Relaxed surfaces of Hf3As4 (I-43d)

Miller indices refer to the conventional cell with roughly a = 8.2 Å. A slab's termination, or an adsorbate's site, needn't be the most stable one. Unless it was free, the lattice is the bulk crystal's, which may come from another functional.

A (211) slab (32 As and 24 Hf atoms), relaxed in r2SCAN+rVV10 with the first 22 atoms held:
56
Lattice="6.9984 0 0 0 11.4284 0 0 0 28.0752" pbc="T T F"
Hf 0.583 0.714 11.721
Hf 4.082 5 11.721
As 1.973 6.597 12.449
As 5.472 10.546 12.449
Hf 6.415 7.857 12.546
Hf 2.916 9.286 12.546
Hf 4.082 1.429 12.958
Hf 0.583 4.286 12.958
As 1.973 0 13.977
As 5.472 5.714 13.977
As 6.638 1.975 14.098
As 3.139 3.74 14.098
As 1.081 8.571 14.608
As 4.58 8.571 14.608
Hf 2.916 6.428 15.02
Hf 6.415 10.714 15.02
As 4.305 0.882 15.748
As 0.806 4.832 15.748
Hf 1.75 2.143 15.845
Hf 5.249 3.571 15.845
Hf 6.415 7.143 16.257
Hf 2.916 10 16.257
As 2.191 1.587 7.548
As 5.69 4.128 7.548
As 0.015 8.401 7.961
As 3.514 8.742 7.961
Hf 5.188 6.59 8.573
Hf 1.688 10.552 8.573
As 6.476 0.77 9.061
Hf 4.056 2.475 9.142
Hf 0.557 3.239 9.142
As 2.977 4.944 9.061
Hf 1.882 7.262 9.734
Hf 5.381 9.88 9.734
As 3.191 0.025 10.615
As 6.691 5.689 10.615
As 4.332 7.662 10.923
As 0.832 9.481 10.923
As 5.741 2.844 11.326
As 2.241 2.87 11.326
As 4.266 5.759 17.142
As 0.767 11.383 17.142
As 1.957 7.738 17.392
As 5.456 9.405 17.392
As 3.278 2.797 18.23
As 6.777 2.918 18.23
Hf 5.21 0.553 18.354
Hf 1.71 5.161 18.354
Hf 4.051 7.776 19.058
Hf 0.552 9.366 19.058
Hf 1.509 1.05 19.275
Hf 5.008 4.664 19.275
As 6.631 6.76 19.461
As 3.132 10.382 19.461
As 3.073 5.85 20.577
As 6.572 11.292 20.577

A (431) slab (56 As and 42 Hf atoms), relaxed in r2SCAN+rVV10 with the first 37 atoms held:
98
Lattice="6.9984 0 0 2.3328 23.7901 0 0 0 26.5251" pbc="T T F"
As 6.638 2.462 11.101
As 7.805 14.357 11.101
Hf 5.249 6.863 11.311
As 6.638 9.224 11.462
As 4.305 4.326 11.765
Hf 4.082 1.487 11.905
Hf 4.082 10.408 11.905
Hf 6.415 21.503 12.103
As 0.806 6.022 12.255
Hf 7.582 11.781 12.301
Hf 5.249 14.754 12.301
As 3.414 16.928 12.499
As 6.913 16.928 12.499
As 3.139 13.019 12.557
As 3.139 7.952 12.686
As 4.305 19.848 12.686
Hf 0.583 0.458 12.895
As 1.973 2.819 13.047
As 8.971 21.711 13.35
Hf 6.415 4.003 13.49
Hf 8.748 18.872 13.49
Hf 1.75 15.098 13.688
As 5.472 23.407 13.839
Hf 2.916 5.376 13.886
Hf 7.582 8.349 13.886
As 5.472 6.614 14.142
As 2.247 10.523 14.084
As 5.746 10.523 14.084
As 5.472 1.547 14.271
As 6.638 13.442 14.271
Hf 5.249 17.843 14.48
As 6.638 20.204 14.632
As 4.305 15.306 14.935
Hf 4.082 12.467 15.075
Hf 4.082 21.388 15.075
Hf 4.082 8.693 15.273
As 7.805 17.002 15.424
As 5.708 1.655 7.595
As 7.701 8.781 7.571
As 4.624 12.379 7.678
Hf 2.575 10.739 7.836
As 8.035 12.772 7.774
As 8.916 22.037 8.175
Hf 5.69 7.227 8.265
As 6.891 17.039 8.429
Hf 7.824 19.619 8.563
Hf 6.228 14.329 8.883
Hf 6.413 10.709 9.032
As 3.217 18.761 8.991
Hf 6.577 23.412 8.955
As 7.139 5.381 9.067
As 3.464 5.914 9.111
Hf 0.418 0.634 9.224
As 2.871 2.014 9.186
Hf 5.064 3.615 9.254
As 5.532 20.849 9.349
As 4.235 9.068 9.431
Hf 3.027 13.25 9.825
As 4.1 15.653 9.761
Hf 1.77 7.845 10.113
As 1.915 10.72 10.3
Hf 1.698 16.909 10.425
Hf 5.244 18.159 10.514
Hf 1.889 4.092 10.62
Hf 3.033 21.143 10.594
As 5.487 12.474 10.791
As 4.612 23.332 10.933
As 8.09 23.311 11.049
As 7.832 19.466 11.096
As 0.839 0.256 15.607
Hf 2.975 2.022 15.554
As 0.984 4.144 15.584
Hf 7.579 22.671 15.64
As 1.985 6.997 15.702
As 3.12 18.931 15.696
As 4.552 4.184 16.03
Hf 7.564 11.52 16.018
As 2.009 13.909 16.483
Hf 6.469 14.855 16.522
As 6.608 9.066 16.58
Hf 6.368 2.253 16.679
Hf 6.4 6.388 16.726
Hf 2.968 16.511 16.973
Hf 7.578 19.206 17.033
As 3.085 10.614 17.057
As 5.771 21.325 17.444
As 2.254 21.547 17.446
As 5.571 12.605 17.454
As 4.455 0.688 17.56
Hf 2.418 5.007 17.572
As 5.493 17.401 17.556
Hf 4.351 23.596 17.833
As 4.204 7.154 17.944
Hf 1.942 8.369 17.883
Hf 3.846 19.532 18.042
As 1.622 2.371 18.284
As 0.705 6.303 19.046
As 1.975 17.933 18.961

A (100) slab (24 As and 18 Hf atoms), relaxed in r2SCAN+rVV10 with the first 16 atoms held:
42
Lattice="8.0811 0 0 0 8.0811 0 0 0 27.1217" pbc="T T F"
As 4.665 4.665 11.541
As 3.417 7.457 11.541
Hf 4.041 2.02 11.927
As 6.685 1.396 12.313
As 1.396 2.644 12.313
Hf 1.01 0 12.937
Hf 7.071 4.041 12.937
As 1.396 5.437 13.561
As 6.685 6.685 13.561
Hf 4.041 6.061 13.947
As 3.417 0.624 14.333
As 4.665 3.417 14.333
Hf 6.061 1.01 14.957
Hf 2.02 3.03 14.957
As 0.624 0.624 15.581
As 7.457 3.417 15.581
As 7.287 3.272 7.541
As 2.627 5.558 8.164
Hf 7.95 5.651 8.221
As 5.499 6.672 8.153
Hf 4.901 4.079 8.917
Hf 3.324 8.065 9.055
As 2.608 2.598 9.427
As 5.465 1.476 9.475
Hf 8.019 2.182 9.964
As 0.678 7.602 10.11
As 7.409 4.721 10.492
Hf 2.052 5.029 10.807
Hf 6.149 7.204 10.791
Hf 8.079 6.067 15.853
As 2.618 5.518 16.238
As 5.451 6.597 16.234
Hf 3.133 0.008 17.17
Hf 4.93 4.028 17.177
Hf 8.076 2.022 17.722
As 5.456 1.375 17.803
As 2.612 2.663 17.813
Hf 1.766 5.168 18.591
Hf 6.294 6.946 18.585
As 0.788 7.656 18.635
As 7.272 4.454 18.656
As 4.03 6.061 19.361

A (211) slab (32 As and 24 Hf atoms), relaxed in r2SCAN+rVV10 with the first 22 atoms held:
56
Lattice="6.9984 0 0 0 11.4284 0 0 0 28.1964" pbc="T T F"
Hf 0.583 0.714 11.721
Hf 4.082 5 11.721
As 1.973 6.597 12.449
As 5.472 10.546 12.449
Hf 6.415 7.857 12.546
Hf 2.916 9.286 12.546
Hf 4.082 1.429 12.958
Hf 0.583 4.286 12.958
As 1.973 0 13.977
As 5.472 5.714 13.977
As 6.638 1.975 14.098
As 3.139 3.74 14.098
As 1.081 8.571 14.608
As 4.58 8.571 14.608
Hf 2.916 6.428 15.02
Hf 6.415 10.714 15.02
As 4.305 0.882 15.748
As 0.806 4.832 15.748
Hf 1.75 2.143 15.845
Hf 5.249 3.571 15.845
Hf 6.415 7.143 16.257
Hf 2.916 10 16.257
As 5.779 4.055 7.553
As 6.923 8.326 7.959
As 3.511 8.668 7.956
Hf 5.097 6.486 8.564
Hf 1.57 10.255 8.641
As 2.89 4.858 8.912
As 6.702 0.838 8.959
Hf 4.286 2.558 9.31
Hf 0.515 3.541 9.393
Hf 1.891 7.185 9.748
Hf 5.347 9.942 9.719
As 3.218 0.154 10.349
As 6.644 5.768 10.653
As 4.323 7.693 10.882
As 0.807 9.434 10.939
As 2.285 2.843 11.304
As 5.765 2.878 11.404
As 4.301 5.767 17.134
As 0.787 11.373 17.143
As 1.981 7.744 17.319
As 5.483 9.415 17.355
As 3.202 3.03 17.97
As 6.873 2.87 18.146
Hf 1.68 5.317 18.345
Hf 5.305 0.502 18.51
Hf 4.094 7.725 19.023
Hf 0.586 9.308 19.019
Hf 1.669 0.999 19.329
Hf 4.979 4.522 19.291
As 6.603 6.739 19.427
As 3.156 10.248 19.369
As 3.941 2.159 20.208
As 3.067 5.889 20.548
As 6.74 11.226 20.634

A (321) slab (40 As and 30 Hf atoms), relaxed in r2SCAN+rVV10 with the first 31 atoms held:
70
Lattice="6.9984 0 0 -2.3328 17.4572 0 0 0 27.1329" pbc="T T F"
Hf 0.583 12.937 11.343
As 4.305 5.464 11.486
As 3.139 14.193 11.486
As 0.806 7.197 11.82
Hf 4.082 2.65 11.883
As 3.139 9.16 12.074
Hf 1.75 16.366 12.423
As 1.973 4.08 12.899
Hf 0.583 1.715 12.963
Hf -0.583 5.3 13.233
Hf 0.583 9.664 13.233
As -1.252 11.846 13.233
As 2.247 11.846 13.233
As -0.36 14.771 13.154
Hf 2.916 6.702 13.503
As 5.472 7.958 13.646
As 4.305 16.687 13.646
As 3.139 0.963 13.979
Hf 4.082 13.872 14.043
As 5.472 2.925 14.233
Hf 4.082 10.131 14.583
Hf 0.583 12.937 15.123
As 1.973 15.303 15.059
As 1.973 8.536 15.313
Hf 2.916 3.429 15.393
As 1.081 5.611 15.393
As 4.58 5.611 15.393
Hf -0.583 16.522 15.393
Hf 5.249 0.468 15.663
As 0.806 1.724 15.806
As -0.36 10.452 15.806
As 5.72 2.558 7.617
As 4.232 16.56 8.453
As -0.005 6.718 8.828
As 3.497 7.087 8.878
Hf 5.16 4.8 9.035
Hf 3.204 14.097 8.975
Hf 4.257 0.581 9.111
As 2.955 3.007 9.159
As 2.231 11.534 9.186
Hf 0.419 1.615 9.283
As -1.396 13.351 9.599
Hf 1.664 8.742 9.796
As 0.916 15.487 9.757
Hf 1.889 5.222 10.292
As -0.47 10.285 10.639
Hf 5.362 7.897 10.84
Hf -1.656 15.865 10.917
As -0.334 3.622 10.959
As 2.272 0.63 11.074
Hf 4.055 11.612 11.134
As 5.77 0.628 11.207
As 3.154 12.144 16.107
Hf -0.597 7.833 16.235
As -1.555 14.109 16.231
Hf 6.376 3.851 16.54
Hf 2.543 6.74 17.229
Hf 1.804 10.149 17.446
As 4.475 2.383 17.541
As 4.274 9.037 17.507
Hf 2.876 14.515 17.522
Hf 5.279 11.81 17.749
As 4.514 16.889 17.676
As 1.092 16.66 17.783
Hf 2.088 1.536 18.004
As 1.679 4.15 18.131
As 0.792 12.773 18.205
Hf -0.901 14.987 18.5
As 0.727 8.028 18.6
As 4.276 13.401 19.562

A (431) slab (56 As and 42 Hf atoms), relaxed in r2SCAN+rVV10 with the first 42 atoms held:
98
Lattice="6.9984 0 0 2.3328 23.7901 0 0 0 28.1099" pbc="T T F"
As 4.305 4.326 11.765
Hf 4.082 1.487 11.905
Hf 4.082 10.408 11.905
Hf 6.415 21.503 12.103
As 0.806 6.022 12.255
Hf 7.582 11.781 12.301
Hf 5.249 14.754 12.301
As 3.414 16.928 12.499
As 6.913 16.928 12.499
As 3.139 13.019 12.557
As 3.139 7.952 12.686
As 4.305 19.848 12.686
Hf 0.583 0.458 12.895
As 1.973 2.819 13.047
As 8.971 21.711 13.35
Hf 6.415 4.003 13.49
Hf 8.748 18.872 13.49
Hf 1.75 15.098 13.688
As 5.472 23.407 13.839
Hf 2.916 5.376 13.886
Hf 7.582 8.349 13.886
As 5.472 6.614 14.142
As 2.247 10.523 14.084
As 5.746 10.523 14.084
As 5.472 1.547 14.271
As 6.638 13.442 14.271
Hf 5.249 17.843 14.48
As 6.638 20.204 14.632
As 4.305 15.306 14.935
Hf 4.082 12.467 15.075
Hf 4.082 21.388 15.075
Hf 4.082 8.693 15.273
As 7.805 17.002 15.424
Hf 2.916 1.944 15.471
Hf 7.582 22.761 15.471
As 0.806 0.209 15.727
As 1.081 4.118 15.669
As 4.58 4.118 15.669
As 1.973 7.037 15.855
As 3.139 18.933 15.855
Hf 7.582 11.438 16.065
As 1.973 13.799 16.217
As 5.726 1.802 7.639
As 8.946 22.158 8.197
As 6.875 17.292 8.496
Hf 7.79 19.784 8.615
Hf 6.603 23.509 8.949
As 3.194 18.808 8.974
Hf 0.436 0.763 9.245
As 2.953 2.118 9.211
As 6.992 5.82 9.226
Hf 5.159 3.895 9.259
As 3.5 6.175 9.307
As 5.494 20.941 9.345
As 4.183 15.558 9.787
As 2.224 10.55 10.011
Hf 3.196 13.106 10.044
Hf 1.665 7.727 10.372
Hf 1.711 16.875 10.404
Hf 5.228 18.084 10.456
Hf 1.89 4.203 10.559
As 5.6 12.333 10.588
Hf 3.043 21.19 10.625
As 4.62 23.392 10.917
As 7.845 14.331 11.015
As 6.661 2.567 11.087
As 7.867 19.491 11.135
As 8.101 23.349 11.058
Hf 5.359 6.8 11.342
As 6.54 9.191 11.333
As 6.681 8.946 16.469
Hf 6.37 2.268 16.647
Hf 6.452 14.966 16.588
Hf 6.414 6.283 16.702
As 3.142 10.533 16.969
Hf 7.601 19.313 17.002
Hf 3.009 16.36 17.146
As 5.448 12.475 17.281
As 5.471 17.687 17.444
As 2.166 21.665 17.437
As 4.465 0.729 17.515
As 5.765 21.38 17.461
Hf 2.549 5.062 17.592
Hf 4.4 23.649 17.916
As 4.291 7.304 18.098
Hf 1.811 8.411 18.135
Hf 3.748 19.778 18.135
As 1.68 2.438 18.269
Hf 5.245 9.946 18.526
Hf 2.958 12.707 18.693
As 4.642 14.99 18.995
As 0.723 6.208 19.079
As 1.94 18.099 19.115
As 7.815 10.776 19.154
Hf 7.029 16.3 19.227
Hf 6.293 12.874 19.644
As 1.415 14.37 20.153
As 4.329 11.354 20.542

A (310) slab (32 As and 24 Hf atoms), relaxed in r2SCAN+rVV10 with the first 25 atoms held:
56
Lattice="8.0811 0 0 -4.0406 12.7774 0 0 0 24.9776" pbc="T T F"
Hf -2.02 6.708 11.014
Hf 0 9.902 11.014
As 0.624 1.766 11.089
As 3.417 5.994 11.183
As 1.396 12.383 11.183
Hf 1.01 4.472 11.333
As 3.417 2.95 11.484
As -2.644 9.339 11.484
As 0.624 7.178 11.577
Hf 6.061 2.236 11.653
Hf 4.041 11.819 11.653
As -1.396 11.988 12.367
Hf 3.03 8.305 12.611
As -1.396 4.622 12.855
Hf 2.02 1.597 13.569
Hf 4.041 4.792 13.569
As 0.624 9.433 13.644
As 7.457 0.883 13.738
As 5.437 7.272 13.738
Hf 1.01 12.138 13.889
As 1.396 4.228 14.039
As 3.417 10.617 14.039
As 4.665 2.067 14.133
Hf 0 6.708 14.208
Hf -2.02 9.902 14.208
As 2.467 2.193 7.647
Hf -1.103 5.89 8.085
As 4.526 6.881 8.22
As 1.299 4.735 8.409
As -0.523 11.075 8.405
As 5.398 1.738 8.621
Hf 0.031 2.334 8.707
Hf 1.932 11.929 8.811
As -0.434 8.18 8.878
Hf -2.754 9.547 8.922
As -3.503 12.211 8.854
Hf 3.862 4.051 9.09
Hf 2.013 7.145 9.316
Hf 2.98 0.615 9.768
As 6.479 4.224 9.878
As 2.656 9.645 10.107
As 2.651 6.945 15.078
Hf 6.988 3.182 15.404
As -1.393 12.242 15.389
Hf 1.985 9.402 15.87
Hf 4.097 12.412 16.037
Hf 5.363 7.194 16.317
As -0.555 8.656 16.347
As 4.595 4.39 16.369
Hf 1.924 4.667 16.414
Hf 4.015 1.469 16.498
As 1.354 2.092 16.528
As -0.537 5.561 16.736
As 1.37 11.978 16.706
As 4.497 9.73 16.84
As 6.526 1.304 17.522
